Relaxed point defects in Pd5Ni (P4/mmm)

Each is one defect in a periodic cell, named by the atoms that it adds and removes. Nearby atoms may have rearranged, and its site needn't be the most stable one. Unless it was free, the lattice is the bulk crystal's, which may come from another functional.

One interstitial H atom (HNi10Pd50, net moment 26.5 μB), relaxed in r2SCAN with the lattice free:
61
Lattice="5.5037 -2.7513 0 2.7524 5.5038 0 0 0 22.7807" pbc="T T T"
Pd 4.133 -1.37 1.996
Pd 1.375 1.364 1.996
Pd 4.129 1.377 2.008
Pd 6.882 1.373 1.971
Pd 4.131 4.121 2.008
Ni 0.006 -0.003 3.69
Ni 2.754 -0.003 3.689
Ni 5.501 -0.003 3.69
Ni 5.508 2.743 3.687
Ni 2.752 2.755 3.687
Pd 4.122 -1.39 5.385
Pd 1.386 1.383 5.385
Pd 4.123 1.37 5.392
Pd 6.882 1.373 5.358
Pd 4.138 4.128 5.392
Pd 2.754 -0.003 7.414
Pd 5.515 0.055 7.372
Pd 2.762 2.734 7.413
Pd 5.498 2.764 7.413
Pd 2.746 5.442 7.372
H 5.506 -1.379 8.415
Pd 4.149 1.38 9.429
Pd 6.882 1.373 9.435
Pd 4.111 4.118 9.429
Pd 4.073 -1.375 9.464
Pd 1.435 1.368 9.464
Pd 2.754 -0.003 11.428
Pd 5.509 0.002 11.414
Pd 5.498 2.745 11.423
Pd 2.762 2.753 11.423
Pd 2.751 5.496 11.414
Pd 4.133 -1.383 13.376
Pd 1.374 1.377 13.376
Pd 4.128 1.368 13.386
Pd 6.882 1.373 13.383
Pd 4.132 4.129 13.386
Pd 0.001 0 15.361
Pd 2.754 -0.003 15.359
Pd 5.507 -0.007 15.361
Pd 2.753 2.749 15.358
Pd 5.507 2.748 15.358
Pd 4.134 -1.384 17.384
Pd 1.374 1.378 17.384
Pd 4.114 1.37 17.354
Pd 6.882 1.373 17.362
Pd 4.146 4.127 17.354
Ni 2.754 -0.003 19.063
Ni 5.512 0.005 19.064
Ni 5.51 2.737 19.063
Ni 2.75 2.76 19.063
Ni 2.748 5.493 19.064
Pd 4.132 1.376 20.741
Pd 4.128 4.121 20.741
Pd 4.129 -1.365 20.768
Pd 1.379 1.359 20.768
Pd 6.882 1.373 20.762
Pd 2.754 -0.003 22.768
Pd 5.508 -0.003 22.767
Pd 2.76 2.748 22.766
Pd 5.501 2.75 22.766
Pd 2.753 5.501 22.767
